Relaxed structures: Pb(111) on Ti-ended CaTiO3(010) (orthorhombic perovskite structure)

The metal film is strained to fit the substrate, and the learned potential PET-MAD placed it. DFT then relaxed the substrate's upper half and the film's two nearest planes, with the rest of the film rigid.

The strained film alone (60 Pb atoms), relaxed in r2SCAN+rVV10:
60
Lattice="-10.701 5.4347 0 -5.3505 -10.8694 0 0 0 36.5968" pbc="T T F"
Pb -9.79 -8.588 21.892
Pb -6.578 -7.495 21.899
Pb -12.282 -6.4 21.898
Pb -3.362 -6.387 21.915
Pb -9.063 -5.31 21.885
Pb -14.78 -4.221 21.892
Pb -5.87 -4.229 21.92
Pb -11.561 -3.14 21.911
Pb -2.645 -3.124 21.941
Pb -8.361 -2.048 21.923
Pb -5.15 -0.981 21.944
Pb -10.851 0.125 21.932
Pb -1.931 0.113 21.892
Pb -7.65 1.199 21.908
Pb -10.132 3.38 21.884
Pb -6 -9.285 24.686
Pb -8.497 -7.113 24.677
Pb -14.206 -6.015 24.692
Pb -5.273 -6.034 24.7
Pb -10.984 -4.936 24.695
Pb -7.771 -3.854 24.7
Pb -13.478 -2.763 24.71
Pb -4.56 -2.769 24.747
Pb -10.268 -1.674 24.714
Pb -1.353 -1.673 24.69
Pb -7.055 -0.59 24.715
Pb -12.767 0.489 24.7
Pb -3.857 0.512 24.71
Pb -9.555 1.593 24.708
Pb -6.35 2.679 24.686
Pb -7.898 -8.857 27.786
Pb -4.687 -7.77 27.786
Pb -10.394 -6.683 27.786
Pb -7.184 -5.596 27.786
Pb -12.891 -4.509 27.786
Pb -3.974 -4.51 27.786
Pb -9.681 -3.423 27.786
Pb -6.471 -2.336 27.786
Pb -12.178 -1.249 27.786
Pb -3.26 -1.249 27.786
Pb -8.968 -0.162 27.786
Pb -5.757 0.925 27.786
Pb -11.465 2.012 27.786
Pb -8.254 3.099 27.786
Pb -10.751 5.273 27.786
Pb -9.8 -8.495 30.646
Pb -6.59 -7.408 30.646
Pb -12.297 -6.321 30.646
Pb -3.379 -6.321 30.646
Pb -9.087 -5.234 30.646
Pb -14.794 -4.147 30.646
Pb -5.876 -4.147 30.646
Pb -11.583 -3.06 30.646
Pb -2.666 -3.06 30.646
Pb -8.373 -1.973 30.646
Pb -5.163 -0.886 30.646
Pb -10.87 0.201 30.646
Pb -1.953 0.201 30.646
Pb -7.66 1.288 30.646
Pb -10.157 3.461 30.646

The substrate's slab alone (40 Ca, 120 O and 40 Ti atoms), relaxed in r2SCAN+rVV10:
200
Lattice="-10.701 5.4347 0 -5.3505 -10.8694 0 0 0 36.5968" pbc="T T F"
O -7.679 -8.285 5.5
O -11.046 -5.568 5.5
O -5.696 -5.568 5.5
O -13.03 -2.85 5.5
O -7.679 -2.85 5.5
O -2.329 -2.85 5.5
O -11.046 -0.133 5.5
O -5.696 -0.133 5.5
O -0.345 -0.133 5.5
O -7.679 2.584 5.5
Ca -10.785 -7.883 5.691
Ca -5.434 -7.883 5.691
Ca -13.29 -5.166 5.69
Ca -7.94 -5.166 5.69
Ca -2.589 -5.166 5.69
Ca -10.785 -2.448 5.691
Ca -5.434 -2.448 5.691
Ca -7.94 0.269 5.69
Ca -2.589 0.269 5.69
Ca -10.785 2.986 5.691
O -9.102 -6.538 7.121
O -3.752 -6.538 7.121
O -14.973 -3.821 7.121
O -9.622 -3.821 7.121
O -4.272 -3.821 7.121
O -9.102 -1.104 7.121
O -3.752 -1.104 7.121
O -9.622 1.613 7.121
O -4.272 1.613 7.121
O -9.102 4.331 7.121
Ti -5.349 -10.815 7.351
Ti -8.026 -8.098 7.351
Ti -10.699 -5.38 7.351
Ti -5.349 -5.38 7.351
Ti -13.376 -2.663 7.351
Ti -8.026 -2.663 7.351
Ti -2.675 -2.663 7.351
Ti -10.699 0.054 7.351
Ti -5.349 0.054 7.351
Ti -8.026 2.772 7.351
O -6.944 -9.786 7.67
O -11.78 -7.069 7.67
O -6.43 -7.069 7.67
O -12.295 -4.351 7.67
O -6.944 -4.351 7.67
O -11.78 -1.634 7.67
O -6.43 -1.634 7.67
O -1.079 -1.634 7.67
O -12.295 1.084 7.67
O -6.944 1.084 7.67
Ca -5.385 -8.381 9.345
O -8.423 -8.056 9.313
Ca -13.341 -5.664 9.345
Ca -7.991 -5.664 9.345
O -15.653 -5.338 9.313
O -10.303 -5.338 9.313
O -4.952 -5.338 9.313
Ca -10.735 -2.947 9.345
Ca -5.385 -2.947 9.345
O -13.774 -2.621 9.313
O -8.423 -2.621 9.313
O -3.073 -2.621 9.313
Ca -13.341 -0.229 9.345
Ca -7.991 -0.229 9.345
Ca -2.64 -0.229 9.345
O -10.303 0.097 9.313
O -4.952 0.097 9.313
Ca -10.735 2.488 9.345
Ca -5.385 2.488 9.345
O -8.423 2.814 9.313
O -6.907 -9.73 10.911
O -11.819 -7.013 10.911
O -6.469 -7.013 10.911
O -12.258 -4.296 10.911
O -6.907 -4.295 10.911
O -11.819 -1.578 10.911
O -6.469 -1.578 10.911
O -1.118 -1.578 10.911
O -12.258 1.139 10.911
O -6.907 1.139 10.911
Ti -8.031 -8.168 11.201
Ti -10.696 -5.45 11.201
Ti -5.346 -5.45 11.201
Ti -13.381 -2.733 11.201
Ti -8.031 -2.733 11.201
Ti -2.68 -2.733 11.201
Ti -10.696 -0.016 11.201
Ti -5.346 -0.015 11.201
Ti -8.031 2.702 11.201
Ti -10.696 5.419 11.201
O -9.143 -6.573 11.523
O -3.793 -6.573 11.523
O -14.934 -3.856 11.523
O -9.584 -3.856 11.523
O -4.233 -3.856 11.523
O -9.143 -1.139 11.523
O -3.793 -1.139 11.523
O -9.584 1.579 11.523
O -4.233 1.579 11.523
O -9.143 4.296 11.523
O -7.6 -8.265 13.117
Ca -10.646 -7.917 13.14
Ca -5.296 -7.917 13.14
O -11.128 -5.548 13.117
O -5.778 -5.548 13.117
Ca -13.432 -5.2 13.14
Ca -8.082 -5.2 13.14
Ca -2.731 -5.2 13.14
O -12.951 -2.83 13.117
O -7.6 -2.83 13.117
O -2.25 -2.83 13.117
Ca -10.646 -2.482 13.14
Ca -5.296 -2.482 13.14
O -11.128 -0.113 13.117
O -5.778 -0.113 13.117
O -0.427 -0.113 13.117
Ca -8.082 0.235 13.14
Ca -2.731 0.235 13.14
O -7.6 2.604 13.117
Ca -10.646 2.952 13.14
O -9.158 -6.619 14.683
O -3.808 -6.619 14.683
O -14.922 -3.902 14.683
O -9.571 -3.902 14.683
O -4.221 -3.902 14.683
O -9.158 -1.185 14.683
O -3.808 -1.185 14.683
O -9.571 1.533 14.683
O -4.221 1.533 14.683
O -9.158 4.25 14.683
Ti -5.372 -10.802 14.989
Ti -8.007 -8.085 14.989
Ti -10.723 -5.367 14.989
Ti -5.372 -5.367 14.989
Ti -13.358 -2.65 14.989
Ti -8.007 -2.65 14.989
Ti -2.657 -2.65 14.989
Ti -10.723 0.067 14.989
Ti -5.372 0.068 14.989
Ti -8.007 2.785 14.989
O -6.904 -9.754 15.342
O -11.826 -7.036 15.342
O -6.475 -7.036 15.342
O -12.254 -4.319 15.342
O -6.904 -4.319 15.342
O -11.826 -1.601 15.342
O -6.475 -1.601 15.342
O -1.125 -1.601 15.342
O -12.254 1.116 15.342
O -6.904 1.116 15.342
O -8.461 -8.081 16.919
O -15.62 -5.363 16.919
O -10.269 -5.363 16.919
O -4.919 -5.363 16.919
O -13.811 -2.646 16.919
O -8.46 -2.646 16.919
O -3.11 -2.646 16.919
O -10.269 0.071 16.919
O -4.919 0.071 16.919
O -8.46 2.788 16.919
Ca -5.443 -8.33 17.064
Ca -13.288 -5.613 17.064
Ca -7.937 -5.613 17.064
Ca -10.793 -2.895 17.064
Ca -5.443 -2.896 17.064
Ca -13.287 -0.178 17.064
Ca -7.937 -0.178 17.064
Ca -2.587 -0.178 17.064
Ca -10.793 2.539 17.064
Ca -5.443 2.539 17.064
O -6.818 -9.585 18.558
O -11.912 -6.867 18.558
O -6.562 -6.867 18.558
O -12.169 -4.15 18.558
O -6.818 -4.15 18.558
O -11.912 -1.432 18.558
O -6.562 -1.432 18.558
O -1.211 -1.432 18.558
O -12.169 1.285 18.558
O -6.818 1.285 18.558
Ti -8.127 -8.241 18.724
Ti -10.604 -5.524 18.723
Ti -5.253 -5.524 18.723
Ti -13.477 -2.806 18.724
Ti -8.127 -2.806 18.724
Ti -2.776 -2.806 18.724
Ti -10.604 -0.089 18.723
Ti -5.253 -0.089 18.723
Ti -8.127 2.628 18.724
Ti -10.604 5.346 18.723
O -9.195 -6.607 19.088
O -3.845 -6.607 19.088
O -14.886 -3.889 19.088
O -9.535 -3.889 19.088
O -4.185 -3.889 19.088
O -9.195 -1.172 19.088
O -3.845 -1.172 19.088
O -9.535 1.545 19.088
O -4.185 1.545 19.088
O -9.195 4.263 19.088

The strained film alone (60 Pb atoms), relaxed in r2SCAN+rVV10:
60
Lattice="-10.701 5.4347 0 -5.3505 -10.8694 0 0 0 36.5968" pbc="T T F"
Pb -9.737 -8.453 21.233
Pb -6.526 -7.366 21.233
Pb -12.233 -6.279 21.233
Pb -3.316 -6.279 21.233
Pb -9.023 -5.192 21.233
Pb -14.73 -4.105 21.233
Pb -5.813 -4.105 21.233
Pb -11.52 -3.018 21.233
Pb -2.602 -3.018 21.233
Pb -8.31 -1.931 21.233
Pb -5.099 -0.844 21.233
Pb -10.807 0.243 21.233
Pb -1.889 0.242 21.233
Pb -7.596 1.329 21.233
Pb -10.093 3.503 21.233
Pb -5.938 -9.153 24.014
Pb -8.435 -6.979 24.014
Pb -14.143 -5.893 24.014
Pb -5.225 -5.893 24.014
Pb -10.932 -4.806 24.014
Pb -7.722 -3.719 24.014
Pb -13.429 -2.632 24.014
Pb -4.512 -2.632 24.014
Pb -10.219 -1.545 24.014
Pb -1.301 -1.545 24.014
Pb -7.009 -0.458 24.014
Pb -12.716 0.629 24.014
Pb -3.798 0.629 24.014
Pb -9.505 1.716 24.014
Pb -6.295 2.803 24.014
Pb -7.854 -8.803 27.101
Pb -4.643 -7.716 27.101
Pb -10.35 -6.629 27.101
Pb -7.14 -5.542 27.101
Pb -12.847 -4.455 27.101
Pb -3.93 -4.455 27.101
Pb -9.637 -3.368 27.101
Pb -6.427 -2.281 27.101
Pb -12.134 -1.194 27.101
Pb -3.216 -1.194 27.101
Pb -8.924 -0.107 27.101
Pb -5.713 0.98 27.101
Pb -11.421 2.067 27.101
Pb -8.21 3.153 27.101
Pb -10.707 5.327 27.101
Pb -9.756 -8.44 29.961
Pb -6.546 -7.353 29.961
Pb -12.253 -6.267 29.961
Pb -3.335 -6.267 29.961
Pb -9.043 -5.18 29.961
Pb -14.75 -4.093 29.961
Pb -5.832 -4.093 29.961
Pb -11.54 -3.006 29.961
Pb -2.622 -3.006 29.961
Pb -8.329 -1.919 29.961
Pb -5.119 -0.832 29.961
Pb -10.826 0.255 29.961
Pb -1.909 0.255 29.961
Pb -7.616 1.342 29.961
Pb -10.113 3.516 29.961
